Relaxed structures: P4/nmm SnO(001) on Fm-3m BaO(100)

1 cell of SnO(001) on 1 of BaO(100), with [010] along [011]; the film is strained by +2.7% and +2.7% in the plane and −0.8% along its normal. The learned potential PET-MAD placed the film on the substrate, for up to three pairs of terminations. DFT then relaxed up to 6 Å on each side of the interface, with the rest of the substrate held and the rest of the film rigid, and the same atoms of each slab alone.

The interface (7 Ba, 17 O and 10 Sn atoms), relaxed in r2SCAN+rVV10:
34
Lattice="3.9007 0 0 0 3.9007 0 0 0 56" pbc="T T F"
Ba 3.9 3.9 7.096
O 1.946 1.942 7.234
O 3.893 0.004 9.768
Ba 1.953 1.954 9.826
Ba 0 0 12.606
O 1.95 1.95 12.606
O 0 0 15.364
Ba 1.95 1.95 15.364
Ba 0 0 18.122
O 1.95 1.95 18.122
Ba 1.947 1.949 20.895
O 3.895 3.898 20.959
O 1.934 1.944 23.499
Ba 3.896 3.899 23.629
Sn 3.787 3.848 27.481
O 3.787 1.899 28.598
O 1.839 3.849 28.598
Sn 1.837 1.899 29.713
Sn 3.787 3.849 32.182
O 3.787 1.897 33.303
O 1.837 3.85 33.303
Sn 1.836 1.9 34.422
Sn 3.787 3.849 36.915
O 3.787 1.897 38.036
O 1.837 3.85 38.037
Sn 1.836 1.9 39.156
Sn 3.787 3.849 41.649
O 3.787 1.897 42.77
O 1.837 3.85 42.77
Sn 1.836 1.9 43.889
Sn 3.784 3.854 46.533
O 3.781 1.903 47.656
O 1.831 3.854 47.656
Sn 1.833 1.903 48.78

The strained slab of P4/nmm SnO(001) alone (10 O and 10 Sn atoms), relaxed in r2SCAN+rVV10:
20
Lattice="3.9007 0 0 0 3.9007 0 0 0 34.56" pbc="T T F"
Sn 3.772 3.839 6.615
O 3.772 1.889 7.737
O 1.821 3.839 7.737
Sn 1.821 1.889 8.857
Sn 3.772 3.841 11.425
O 3.772 1.888 12.546
O 1.822 3.841 12.546
Sn 1.821 1.891 13.665
Sn 3.772 3.841 16.159
O 3.772 1.888 17.279
O 1.822 3.841 17.28
Sn 1.821 1.891 18.399
Sn 3.772 3.841 20.892
O 3.772 1.888 22.013
O 1.822 3.841 22.014
Sn 1.821 1.891 23.133
Sn 3.769 3.845 25.777
O 3.767 1.894 26.899
O 1.816 3.845 26.899
Sn 1.818 1.894 28.023
